Relaxed structures from a DFT study of these cases:
- (ethylcyclopentadienyl)(pyrrolyl)ruthenium adsorbed on amorphous WO3 with 4.1 OH per nm² (a model of tungsten's native oxide)
- the reaction Ru(EtCp)(NC4H4) → RuC11H13N(H)* (in which the surface's O-H bond parts, with what it took from the surface in brackets; Ru(EtCp)(NC4H4) = (ethylcyclopentadienyl)(pyrrolyl)ruthenium) on amorphous WO3 with 4.1 OH per nm² (a model of tungsten's native oxide)
- the reaction O-H* + Ru(EtCp)(NC4H4) → O-Ru(EtCp)* + pyrrole (Ru(EtCp)(NC4H4) = (ethylcyclopentadienyl)(pyrrolyl)ruthenium) on amorphous WO3 with 4.1 OH per nm² (a model of tungsten's native oxide)
- the reaction O-H* + Ru(EtCp)(NC4H4) → O-Ru(NC4H4)* + EtCpH (Ru(EtCp)(NC4H4) = (ethylcyclopentadienyl)(pyrrolyl)ruthenium) on amorphous WO3 with 4.1 OH per nm² (a model of tungsten's native oxide)

They can include metastable forms and reference structures, such as a clean host or a free molecule. Learned potentials proposed many of the starting structures, and made any amorphous part.

A slab (C11H19NO75RuW24), relaxed in r2SCAN+rVV10 with the first 41 atoms held:
131
Lattice="13 0 0 -6.5 11.2583 0 0 0 32.5" pbc="T T F"
O 9.265 6.312 6
O 4.03 7.802 6.834
O 5.082 1.396 6.901
O 6.802 7.093 6.996
W 8.525 6.497 7.505
O 9.619 2.319 7.848
W 5.19 7.299 7.954
O -4.59 11.031 8.09
O 8.461 4.839 8.161
O -3.351 7.589 8.39
W 5.209 1.922 8.495
O -0.436 8.037 8.542
O 4.078 3.421 8.591
O 6.772 2.964 8.651
O 0 2.267 8.779
O 4.562 5.848 8.786
O 1.914 5.646 9.039
W 8.707 3.062 9.056
O 5.324 8.605 9.173
O 6.236 0.538 9.312
O -2.498 9.728 9.434
O 3.776 1.086 9.534
O 7.17 6.813 9.628
W -1.751 8.041 9.59
W 3.144 4.679 9.686
W -3.952 10.958 9.659
O -5.116 9.355 10.006
O -2.032 6.262 10.066
O 8.383 1.628 10.191
O 9.856 3.882 10.182
O 2.038 3.284 10.321
W 0.402 2.379 10.408
O 1.269 0.734 10.642
W 6.707 8.163 10.662
O -0.513 4.042 10.75
W 7.045 0.512 11.014
O 11.819 1.503 11.228
O 2.555 7.682 11.188
O 1.342 10.29 11.179
O 3.686 5.254 11.292
O -0.996 8.367 11.286
O 5.692 9.831 11.323
W -1.936 4.944 11.454
O 5.28 7.29 11.645
O 5.383 0.201 11.759
O -3.485 10.369 11.777
O 9.293 5.77 12.067
O 7.777 7.853 12.151
W 5.133 11.236 12.226
O -0.981 6.113 12.437
W 3.586 7.039 12.361
O 7.268 1.686 12.509
O 3.482 10.955 12.721
O 3.201 1.589 12.802
O 0.649 2.844 12.847
O 10.655 3.743 12.787
W 3.894 0.046 13.003
W -0.667 8.123 13.169
W 8.759 6.863 13.4
O 1.055 8.622 13.353
O 2.395 6.003 13.477
O -2.672 7.706 13.483
O 3.611 8.443 13.579
O -1.265 9.688 13.631
O 6.134 11.223 13.673
O 4.683 5.838 14.113
O 7.292 5.867 14.07
O 5.353 0.906 14.267
W 6.829 1.891 14.315
O 8.648 2.916 14.321
O 6.085 3.467 14.408
W 2.421 9.758 14.441
O 1.455 11.247 14.414
W 0.741 3.249 14.531
O -3.517 10.685 14.592
O 10.957 1.76 14.682
O 2.625 3.512 14.706
W 10.175 3.723 14.702
O 9.716 5.47 14.674
O 8.118 8.323 14.662
O -0.878 4.066 14.794
O -0.53 7.147 14.843
H -1.351 6.672 15.047
W 3.115 5.311 15.11
O 3.967 10.461 15.346
H 0.513 5.789 15.431
O 0.461 1.76 15.47
W 6.129 5.472 15.478
O 1.138 5.037 15.56
W 11.787 0.48 15.653
H 3.695 1.545 15.85
W -4.64 9.76 15.759
O 1.813 9.003 15.864
O 6.661 10.385 16.111
O 7.222 1.81 16.212
O 4.465 4.681 16.21
O 2.901 6.756 16.211
H 2.304 7.552 16.207
O 6.132 6.953 16.301
H 7.89 1.186 16.517
H 7.335 3.529 16.61
O 10.175 3.488 16.557
O 7.206 4.505 16.636
C 3.214 1.411 16.803
H 10.61 2.76 17.041
H -0.133 10.626 16.973
N 2.42 0.297 17.056
O -3.987 8.911 17.083
O 11.406 1.044 17.231
C 3.185 2.278 17.924
H 3.704 3.219 18.002
C -0.517 10.687 17.98
H -1.704 8.802 18.144
C 1.91 0.435 18.344
Ru 4.07 0.328 18.459
C -1.34 9.703 18.611
H 6.725 1.406 18.737
H -5.282 10.968 18.74
C 6.174 0.495 18.911
C 2.357 1.657 18.902
H -4.127 8.847 19.711
H 2.106 2.038 19.879
H -2.91 7.593 19.867
C -1.665 10.145 19.929
C 5.459 0.165 20.104
C -3.429 8.385 20.409
H 5.4 0.773 20.994
C -2.453 9.411 20.968
H -3.998 7.918 21.214
H -1.743 8.912 21.64
H -2.983 10.143 21.584

A slab (C11H19NO75RuW24), relaxed in r2SCAN+rVV10 with the first 41 atoms held:
131
Lattice="13 0 0 -6.5 11.2583 0 0 0 32.5" pbc="T T F"
O 9.265 6.312 6
O 4.03 7.802 6.834
O 5.082 1.396 6.901
O 6.802 7.093 6.996
W 8.525 6.497 7.505
O 9.619 2.319 7.848
W 5.19 7.299 7.954
O -4.59 11.031 8.09
O 8.461 4.839 8.161
O -3.351 7.589 8.39
W 5.209 1.922 8.495
O -0.436 8.037 8.542
O 4.078 3.421 8.591
O 6.772 2.964 8.651
O 0 2.267 8.779
O 4.562 5.848 8.786
O 1.914 5.646 9.039
W 8.707 3.062 9.056
O 5.324 8.605 9.173
O 6.236 0.538 9.312
O -2.498 9.728 9.434
O 3.776 1.086 9.534
O 7.17 6.813 9.628
W -1.751 8.041 9.59
W 3.144 4.679 9.686
W -3.952 10.958 9.659
O -5.116 9.355 10.006
O -2.032 6.262 10.066
O 8.383 1.628 10.191
O 9.856 3.882 10.182
O 2.038 3.284 10.321
W 0.402 2.379 10.408
O 1.269 0.734 10.642
W 6.707 8.163 10.662
O -0.513 4.042 10.75
W 7.045 0.512 11.014
O 11.819 1.503 11.228
O 2.555 7.682 11.188
O 1.342 10.29 11.179
O 3.686 5.254 11.292
O -0.996 8.367 11.286
O 5.685 9.833 11.324
W -1.931 4.934 11.451
O 5.278 7.29 11.638
O 5.376 0.18 11.746
O -3.502 10.408 11.782
O 9.238 5.731 12.03
O 7.749 7.882 12.194
W 5.125 11.238 12.228
O -1.008 6.11 12.44
W 3.582 7.034 12.361
O 7.251 1.649 12.521
O 3.266 1.708 12.618
O 3.471 10.966 12.729
O 10.625 3.742 12.78
W 3.887 0.16 12.944
O 0.645 2.829 12.864
W -0.715 8.165 13.174
O 1 8.681 13.343
W 8.743 6.805 13.362
O -2.715 7.689 13.426
O 2.386 6.003 13.478
O 3.594 8.45 13.562
O -1.383 9.697 13.668
O 6.125 11.219 13.675
O 4.669 5.845 14.114
O 7.264 5.867 14.059
O 5.311 0.925 14.249
W 6.803 1.902 14.34
O 6.085 3.489 14.347
O 8.624 2.899 14.354
W 2.419 9.777 14.426
O 1.426 11.244 14.445
W 0.724 3.258 14.544
O -3.736 10.944 14.507
O 10.948 1.778 14.669
O 2.606 3.497 14.729
W 10.158 3.714 14.708
O 9.699 5.466 14.651
O -0.898 4.086 14.778
O -0.571 7.155 14.819
O 8.175 8.228 14.813
H -1.362 6.613 14.974
W 3.108 5.303 15.111
O 3.967 10.47 15.343
H 0.501 5.804 15.412
O 0.429 1.786 15.506
O 1.122 5.051 15.545
W 6.11 5.464 15.484
W -4.679 9.826 15.584
W 11.757 0.512 15.673
O 1.84 8.952 15.821
O 6.702 10.492 16.125
O 7.099 1.827 16.226
O 4.463 4.658 16.193
O 2.906 6.732 16.23
H 2.347 7.564 16.18
O 6.116 6.948 16.304
O 10.168 3.521 16.555
O 7.192 4.495 16.627
H -0.628 10.349 16.554
H 7.271 3.514 16.667
H 7.123 1.025 16.774
O -3.745 9.599 16.985
H 10.529 2.789 17.09
O 11.329 1.062 17.235
H -1.8 7.061 17.275
C -0.423 10.52 17.602
H 0.844 6.687 17.771
H 1.806 10.234 17.83
C -1.316 7.092 18.24
C 0.847 10.458 18.267
C 0.079 6.909 18.499
H -2.437 10.976 18.515
C -1.375 10.83 18.623
H 8.984 5.674 18.67
H -3.851 8.168 18.885
Ru -0.488 8.913 19.069
C -1.98 7.362 19.478
C 8.83 6.169 19.631
C 0.577 10.719 19.642
C -3.453 7.522 19.669
H 7.756 6.296 19.772
C 0.287 7.059 19.905
N -0.767 10.946 19.856
H 9.202 5.505 20.414
H 1.232 6.979 20.418
C -0.977 7.344 20.501
H 1.283 10.777 20.456
H -3.639 8.024 20.621
H -1.156 7.537 21.548

A slab (C11H19NO75RuW24), relaxed in r2SCAN+rVV10 with the first 41 atoms held:
131
Lattice="13 0 0 -6.5 11.2583 0 0 0 32.5" pbc="T T F"
O 9.265 6.312 6
O 4.03 7.802 6.834
O 5.082 1.396 6.901
O 6.802 7.093 6.996
W 8.525 6.497 7.505
O 9.619 2.319 7.848
W 5.19 7.299 7.954
O -4.59 11.031 8.09
O 8.461 4.839 8.161
O -3.351 7.589 8.39
W 5.209 1.922 8.495
O -0.436 8.037 8.542
O 4.078 3.421 8.591
O 6.772 2.964 8.651
O 0 2.267 8.779
O 4.562 5.848 8.786
O 1.914 5.646 9.039
W 8.707 3.062 9.056
O 5.324 8.605 9.173
O 6.236 0.538 9.312
O -2.498 9.728 9.434
O 3.776 1.086 9.534
O 7.17 6.813 9.628
W -1.751 8.041 9.59
W 3.144 4.679 9.686
W -3.952 10.958 9.659
O -5.116 9.355 10.006
O -2.032 6.262 10.066
O 8.383 1.628 10.191
O 9.856 3.882 10.182
O 2.038 3.284 10.321
W 0.402 2.379 10.408
O 1.269 0.734 10.642
W 6.707 8.163 10.662
O -0.513 4.042 10.75
W 7.045 0.512 11.014
O 11.819 1.503 11.228
O 2.555 7.682 11.188
O 1.342 10.29 11.179
O 3.686 5.254 11.292
O -0.996 8.367 11.286
O 5.679 9.836 11.304
W -1.934 4.949 11.446
O 5.27 7.3 11.643
O 5.398 0.176 11.776
O -3.471 10.345 11.78
O 9.289 5.756 12.059
O 7.772 7.848 12.152
W 5.127 11.235 12.217
O -0.977 6.113 12.424
W 3.581 7.046 12.374
O 7.275 1.702 12.504
O 3.468 10.971 12.716
O 3.197 1.564 12.768
O 0.587 2.718 12.802
O 10.672 3.736 12.783
W 3.895 0.032 13.006
W -0.65 8.144 13.165
O 1.079 8.744 13.28
W 8.782 6.865 13.392
O -2.664 7.719 13.413
O 2.329 6.076 13.522
O 3.626 8.468 13.563
O -1.257 9.68 13.71
O 6.133 11.192 13.658
O 4.638 5.857 14.097
O 7.291 5.89 14.075
O 5.347 0.937 14.258
W 6.825 1.914 14.307
O 7.953 0.042 14.422
O 8.688 2.919 14.369
O 6.103 3.5 14.375
O 2.589 3.581 14.393
W 2.39 9.791 14.376
W 0.746 3.183 14.472
O 9.733 5.466 14.641
O -3.519 10.697 14.596
O 11.055 1.816 14.651
W 10.219 3.731 14.682
O -0.75 4.208 14.717
H -0.718 6.198 14.721
O -0.439 7.131 14.742
O 8.16 8.321 14.673
W 3.048 5.3 15.101
O 3.96 10.512 15.318
O 0.525 1.708 15.437
W 6.088 5.51 15.437
W 11.8 0.47 15.633
H 3.686 1.564 15.833
O 1.822 9.031 15.814
W -4.633 9.763 15.768
O 1.34 4.602 16.012
H 2.217 7.596 16.114
O 6.66 10.377 16.107
O 7.185 1.85 16.212
O 4.412 4.672 16.157
O 2.731 6.737 16.18
O 6.063 6.988 16.266
H 0.729 5.22 16.43
H 7.851 1.23 16.531
O 10.334 3.544 16.538
H 7.239 3.563 16.615
O 7.123 4.541 16.637
C 3.209 1.43 16.79
H 10.722 2.78 17.01
H -0.122 10.652 16.96
N 2.427 0.31 17.051
O -3.993 8.928 17.106
O 11.431 1.061 17.205
C 3.181 2.3 17.907
H 3.689 3.247 17.976
C -0.506 10.717 17.967
H -1.689 8.83 18.139
C 1.92 0.451 18.341
Ru 4.08 0.356 18.447
C -1.326 9.734 18.603
H 6.734 1.44 18.718
H -5.265 10.981 18.743
C 6.185 0.529 18.894
C 2.362 1.678 18.891
H -4.131 8.907 19.741
H 2.112 2.061 19.867
H -2.92 7.644 19.856
C -1.647 10.179 19.921
C 5.474 0.201 20.09
C -3.421 8.433 20.419
H 5.416 0.812 20.979
C -2.426 9.446 20.967
H -3.975 7.96 21.231
H -1.71 8.936 21.624
H -2.94 10.179 21.595

A slab (C11H19NO75RuW24), relaxed in r2SCAN+rVV10 with the first 41 atoms held:
131
Lattice="13 0 0 -6.5 11.2583 0 0 0 32.5" pbc="T T F"
O 9.265 6.312 6
O 4.03 7.802 6.834
O 5.082 1.396 6.901
O 6.802 7.093 6.996
W 8.525 6.497 7.505
O 9.619 2.319 7.848
W 5.19 7.299 7.954
O -4.59 11.031 8.09
O 8.461 4.839 8.161
O -3.351 7.589 8.39
W 5.209 1.922 8.495
O -0.436 8.037 8.542
O 4.078 3.421 8.591
O 6.772 2.964 8.651
O 0 2.267 8.779
O 4.562 5.848 8.786
O 1.914 5.646 9.039
W 8.707 3.062 9.056
O 5.324 8.605 9.173
O 6.236 0.538 9.312
O -2.498 9.728 9.434
O 3.776 1.086 9.534
O 7.17 6.813 9.628
W -1.751 8.041 9.59
W 3.144 4.679 9.686
W -3.952 10.958 9.659
O -5.116 9.355 10.006
O -2.032 6.262 10.066
O 8.383 1.628 10.191
O 9.856 3.882 10.182
O 2.038 3.284 10.321
W 0.402 2.379 10.408
O 1.269 0.734 10.642
W 6.707 8.163 10.662
O -0.513 4.042 10.75
W 7.045 0.512 11.014
O 11.819 1.503 11.228
O 2.555 7.682 11.188
O 1.342 10.29 11.179
O 3.686 5.254 11.292
O -0.996 8.367 11.286
O 5.683 9.833 11.323
W -1.931 4.936 11.453
O 5.28 7.288 11.636
O 5.373 0.183 11.743
O -3.503 10.408 11.783
O 9.241 5.735 12.034
O 7.751 7.888 12.198
W 5.123 11.238 12.228
O -1.005 6.11 12.443
W 3.583 7.035 12.361
O 7.254 1.645 12.519
O 3.259 1.707 12.625
O 3.469 10.968 12.73
O 10.63 3.74 12.777
W 3.886 0.161 12.946
O 0.645 2.833 12.866
W -0.716 8.164 13.174
O 1.001 8.675 13.34
W 8.742 6.809 13.365
O -2.711 7.688 13.432
O 2.385 6.008 13.478
O 3.6 8.452 13.556
O -1.379 9.699 13.663
O 6.126 11.216 13.673
O 4.662 5.852 14.115
O 7.257 5.878 14.055
O 5.31 0.928 14.247
W 6.798 1.911 14.336
O 8.623 2.899 14.331
O 6.081 3.498 14.332
W 2.42 9.775 14.424
W 0.722 3.257 14.547
O -3.729 10.937 14.514
O 1.424 11.241 14.455
O 10.946 1.769 14.663
O 2.603 3.497 14.744
W 10.153 3.711 14.703
O 9.692 5.461 14.653
O -0.905 4.075 14.786
O -0.57 7.168 14.833
O 8.197 8.223 14.836
H -1.384 6.68 15.035
W 3.103 5.306 15.113
O 3.969 10.464 15.344
H 0.489 5.817 15.351
O 0.427 1.783 15.507
O 1.109 5.065 15.514
W 6.106 5.472 15.483
W -4.667 9.826 15.603
W 11.758 0.509 15.669
O 1.847 8.935 15.811
O 6.705 10.489 16.123
O 7.099 1.864 16.216
O 4.464 4.66 16.19
H 2.332 7.545 16.204
O 2.897 6.718 16.253
O 6.108 6.955 16.303
O 10.149 3.493 16.546
H -0.296 10.199 16.51
O 7.194 4.505 16.619
H 7.274 3.521 16.652
H 7.188 1.068 16.773
O -3.744 9.619 17.014
H 10.503 2.747 17.069
O 11.322 1.059 17.23
H 0.16 6.817 17.465
C -0.097 10.521 17.521
H 2.161 10.632 17.685
H -2.49 7.285 17.771
C 1.185 10.75 18.132
H -2.136 10.767 18.448
C 0.157 7.087 18.511
C -1.062 10.807 18.532
H -2.28 4.944 18.725
H 9.062 5.54 18.793
C -2.43 7.105 18.849
H 2.337 7.223 19.01
C -2.928 5.696 19.176
Ru 0.146 9.14 19.181
C -1.02 7.309 19.298
C 1.309 7.309 19.326
H -3.078 7.85 19.316
C 0.905 11.15 19.473
N -0.453 11.182 19.714
H 8.109 0.176 20.24
H -2.937 5.529 20.255
C -0.575 7.676 20.609
C 0.854 7.674 20.629
H -1.219 7.935 21.437
H 1.479 7.913 21.475

A slab (C7H14O75RuW24), relaxed in r2SCAN+rVV10 with the first 41 atoms held:
121
Lattice="13 0 0 -6.5 11.2583 0 0 0 32.5" pbc="T T F"
O 9.265 6.312 6
O 4.03 7.802 6.834
O 5.082 1.396 6.901
O 6.802 7.093 6.996
W 8.525 6.497 7.505
O 9.619 2.319 7.848
W 5.19 7.299 7.954
O -4.59 11.031 8.09
O 8.461 4.839 8.161
O -3.351 7.589 8.39
W 5.209 1.922 8.495
O -0.436 8.037 8.542
O 4.078 3.421 8.591
O 6.772 2.964 8.651
O 0 2.267 8.779
O 4.562 5.848 8.786
O 1.914 5.646 9.039
W 8.707 3.062 9.056
O 5.324 8.605 9.173
O 6.236 0.538 9.312
O -2.498 9.728 9.434
O 3.776 1.086 9.534
O 7.17 6.813 9.628
W -1.751 8.041 9.59
W 3.144 4.679 9.686
W -3.952 10.958 9.659
O -5.116 9.355 10.006
O -2.032 6.262 10.066
O 8.383 1.628 10.191
O 9.856 3.882 10.182
O 2.038 3.284 10.321
W 0.402 2.379 10.408
O 1.269 0.734 10.642
W 6.707 8.163 10.662
O -0.513 4.042 10.75
W 7.045 0.512 11.014
O 11.819 1.503 11.228
O 2.555 7.682 11.188
O 1.342 10.29 11.179
O 3.686 5.254 11.292
O -0.996 8.367 11.286
O 5.694 9.823 11.365
W -1.935 4.926 11.472
O 5.247 7.286 11.631
O 5.369 0.18 11.735
O -3.509 10.41 11.776
O 9.208 5.725 11.965
O 7.692 7.839 12.203
W 5.105 11.244 12.229
O -1.007 6.121 12.448
W 3.579 7.037 12.361
O 7.216 1.671 12.509
O 3.246 1.703 12.644
O 3.449 10.982 12.726
O 10.645 3.769 12.792
W 3.884 0.154 12.941
O 0.596 2.867 12.969
W -0.731 8.167 13.165
O -2.745 7.743 13.305
W 8.785 6.754 13.355
O 0.992 8.667 13.379
O 2.396 5.976 13.493
O 3.565 8.442 13.582
O 12.561 0.055 13.697
O -1.377 9.709 13.659
O 7.242 5.846 14.08
O 5.306 0.928 14.238
O 4.66 5.872 14.159
W 6.81 1.886 14.33
O 8.605 2.863 14.277
O 7.932 0.008 14.452
O 6.081 3.473 14.452
O 9.71 5.512 14.544
W 2.397 9.77 14.451
O -3.725 10.915 14.507
W 0.673 3.265 14.649
O 2.557 3.503 14.848
W 10.111 3.67 14.8
O -0.677 7.156 14.82
O 10.861 1.81 14.918
O -0.961 4.059 14.935
H -1.45 6.57 14.91
O 8.246 8.176 14.859
W 3.071 5.318 15.143
O 3.962 10.448 15.334
H 0.449 5.86 15.376
O 1.07 5.11 15.543
W 6.089 5.465 15.467
O 0.38 1.774 15.598
W -4.639 9.788 15.597
W 11.758 0.466 15.763
O 1.811 8.993 15.871
O 6.714 10.421 16.076
O 7.123 1.807 16.242
O 4.44 4.68 16.219
H 2.303 7.564 16.223
O 2.878 6.747 16.266
O 6.165 6.904 16.363
O 9.785 3.786 16.536
H 7.693 1.129 16.617
H 7.188 3.449 16.608
O 7.178 4.44 16.708
O -3.732 9.616 17.029
O 11.393 0.793 17.387
H -0.894 6.005 17.547
H -3.051 7.582 17.74
Ru 8.897 4.964 17.902
H -1.127 3.514 17.979
H 0.511 4.11 18.288
C -3.327 6.819 18.454
C -0.527 4.165 18.617
C -1.024 5.604 18.558
C -2.457 5.783 18.945
H 7.512 7.291 18.85
C 8.374 6.675 19.053
H -0.409 6.237 19.209
H -0.569 3.767 19.633
C 9.747 4.966 19.812
C 8.416 5.524 19.886
H 10.072 4.061 20.302
H 7.589 5.109 20.443

A slab (C7H14O75RuW24), relaxed in r2SCAN+rVV10 with the first 41 atoms held:
121
Lattice="13 0 0 -6.5 11.2583 0 0 0 32.5" pbc="T T F"
O 9.265 6.312 6
O 4.03 7.802 6.834
O 5.082 1.396 6.901
O 6.802 7.093 6.996
W 8.525 6.497 7.505
O 9.619 2.319 7.848
W 5.19 7.299 7.954
O -4.59 11.031 8.09
O 8.461 4.839 8.161
O -3.351 7.589 8.39
W 5.209 1.922 8.495
O -0.436 8.037 8.542
O 4.078 3.421 8.591
O 6.772 2.964 8.651
O 0 2.267 8.779
O 4.562 5.848 8.786
O 1.914 5.646 9.039
W 8.707 3.062 9.056
O 5.324 8.605 9.173
O 6.236 0.538 9.312
O -2.498 9.728 9.434
O 3.776 1.086 9.534
O 7.17 6.813 9.628
W -1.751 8.041 9.59
W 3.144 4.679 9.686
W -3.952 10.958 9.659
O -5.116 9.355 10.006
O -2.032 6.262 10.066
O 8.383 1.628 10.191
O 9.856 3.882 10.182
O 2.038 3.284 10.321
W 0.402 2.379 10.408
O 1.269 0.734 10.642
W 6.707 8.163 10.662
O -0.513 4.042 10.75
W 7.045 0.512 11.014
O 11.819 1.503 11.228
O 2.555 7.682 11.188
O 1.342 10.29 11.179
O 3.686 5.254 11.292
O -0.996 8.367 11.286
O 5.695 9.822 11.371
W -1.937 4.922 11.479
O 5.25 7.284 11.63
O 5.371 0.193 11.74
O -3.504 10.41 11.779
O 9.21 5.73 11.965
O 7.694 7.848 12.204
W 5.098 11.245 12.228
O -1.006 6.121 12.449
W 3.58 7.037 12.36
O 7.242 1.665 12.516
O 3.243 1.698 12.657
O 3.443 10.982 12.725
O 10.639 3.777 12.804
W 3.885 0.15 12.948
O 0.594 2.854 12.956
W -0.726 8.167 13.163
O -2.741 7.748 13.304
W 8.786 6.762 13.35
O 0.998 8.671 13.377
O 2.393 5.977 13.486
O 3.57 8.442 13.582
O 12.546 0.071 13.699
O -1.369 9.711 13.657
O 7.244 5.843 14.061
O 4.659 5.866 14.142
O 5.314 0.924 14.238
W 6.817 1.882 14.327
O 8.61 2.88 14.327
O 6.078 3.466 14.426
O 7.937 0.006 14.464
W 2.401 9.767 14.454
O -3.709 10.906 14.522
W 0.677 3.254 14.635
O 9.713 5.529 14.553
O 2.561 3.492 14.823
W 10.115 3.698 14.838
O -0.668 7.162 14.818
O -0.955 4.056 14.926
H -1.442 6.58 14.92
O 8.244 8.17 14.859
O 10.85 1.823 14.967
W 3.073 5.308 15.129
O 3.963 10.448 15.336
W 6.09 5.453 15.444
H 0.453 5.841 15.39
O 1.079 5.092 15.531
O 0.383 1.77 15.593
W -4.635 9.778 15.604
W 11.757 0.467 15.772
O 1.817 8.981 15.871
O 6.718 10.414 16.063
O 7.104 1.805 16.248
O 4.442 4.666 16.2
H 2.319 7.562 16.206
O 2.882 6.735 16.255
O 6.171 6.883 16.354
H 7.698 1.149 16.627
H 7.181 3.416 16.576
O 9.815 3.849 16.578
O 7.18 4.413 16.662
O -3.751 9.592 17.049
H -2.223 7.54 17.295
O 11.415 0.763 17.407
H -0.849 5.399 17.459
H 0.14 6.865 17.554
Ru 8.794 4.926 17.959
C -0.633 6.286 18.06
C -1.882 7.13 18.251
H 8.228 7.683 18.325
C -3.015 6.402 18.89
C 8.596 6.818 18.856
H -1.654 8.009 18.868
H -0.222 5.951 19.015
C -2.961 5.189 19.644
C 7.814 5.884 19.587
H 6.741 5.905 19.704
H -2.082 4.59 19.824
C 8.698 4.849 20.042
H 8.408 3.965 20.591

A slab (C4H9NO75RuW24), relaxed in r2SCAN+rVV10 with the first 41 atoms held:
114
Lattice="13 0 0 -6.5 11.2583 0 0 0 32.5" pbc="T T F"
O 9.265 6.312 6
O 4.03 7.802 6.834
O 5.082 1.396 6.901
O 6.802 7.093 6.996
W 8.525 6.497 7.505
O 9.619 2.319 7.848
W 5.19 7.299 7.954
O -4.59 11.031 8.09
O 8.461 4.839 8.161
O -3.351 7.589 8.39
W 5.209 1.922 8.495
O -0.436 8.037 8.542
O 4.078 3.421 8.591
O 6.772 2.964 8.651
O 0 2.267 8.779
O 4.562 5.848 8.786
O 1.914 5.646 9.039
W 8.707 3.062 9.056
O 5.324 8.605 9.173
O 6.236 0.538 9.312
O -2.498 9.728 9.434
O 3.776 1.086 9.534
O 7.17 6.813 9.628
W -1.751 8.041 9.59
W 3.144 4.679 9.686
W -3.952 10.958 9.659
O -5.116 9.355 10.006
O -2.032 6.262 10.066
O 8.383 1.628 10.191
O 9.856 3.882 10.182
O 2.038 3.284 10.321
W 0.402 2.379 10.408
O 1.269 0.734 10.642
W 6.707 8.163 10.662
O -0.513 4.042 10.75
W 7.045 0.512 11.014
O 11.819 1.503 11.228
O 2.555 7.682 11.188
O 1.342 10.29 11.179
O 3.686 5.254 11.292
O -0.996 8.367 11.286
O 5.695 9.822 11.368
W -1.935 4.925 11.474
O 5.247 7.286 11.631
O 5.37 0.188 11.738
O -3.506 10.409 11.78
O 9.211 5.728 11.957
O 7.693 7.842 12.201
W 5.102 11.245 12.228
O -1.006 6.121 12.447
W 3.578 7.037 12.362
O 7.231 1.666 12.515
O 3.244 1.696 12.66
O 3.446 10.983 12.724
O 10.642 3.773 12.798
W 3.887 0.147 12.948
O 0.596 2.855 12.961
W -0.725 8.167 13.165
W 8.792 6.757 13.347
O -2.744 7.751 13.295
O 0.998 8.673 13.378
O 2.388 5.978 13.493
O 3.568 8.441 13.584
O 12.552 0.065 13.698
O -1.369 9.711 13.659
O 7.243 5.838 14.056
O 4.656 5.863 14.139
O 5.314 0.927 14.242
W 6.82 1.879 14.333
O 8.615 2.873 14.301
O 6.089 3.468 14.448
O 7.939 0.012 14.462
O 9.713 5.523 14.538
W 2.401 9.769 14.453
O -3.706 10.9 14.523
W 0.677 3.255 14.641
O 2.561 3.498 14.82
W 10.121 3.682 14.817
O -0.677 7.164 14.817
O 8.24 8.166 14.849
O -0.953 4.061 14.918
H -1.442 6.571 14.914
O 10.856 1.821 14.962
W 3.068 5.311 15.136
O 3.968 10.448 15.332
W 6.084 5.458 15.433
H 0.453 5.831 15.444
O 0.385 1.768 15.593
O 1.081 5.084 15.569
W -4.631 9.769 15.601
W 11.763 0.461 15.772
O 1.815 8.994 15.872
O 6.725 10.412 16.069
O 7.126 1.813 16.248
O 4.443 4.671 16.201
O 2.885 6.748 16.247
H 2.304 7.56 16.227
O 6.161 6.895 16.334
H 7.695 1.138 16.632
H 7.208 3.446 16.596
O 9.8 3.843 16.552
O 7.192 4.441 16.685
O -3.739 9.567 17.039
O 11.412 0.757 17.403
Ru 8.834 5.046 17.848
H -2.712 7.46 17.817
H 7.623 7.59 18.424
C -3.265 6.797 18.466
C 8.338 6.883 18.813
N -2.64 5.747 19.121
C 8.092 5.809 19.697
C 9.349 5.119 19.837
H 7.148 5.525 20.135
H 9.565 4.245 20.435
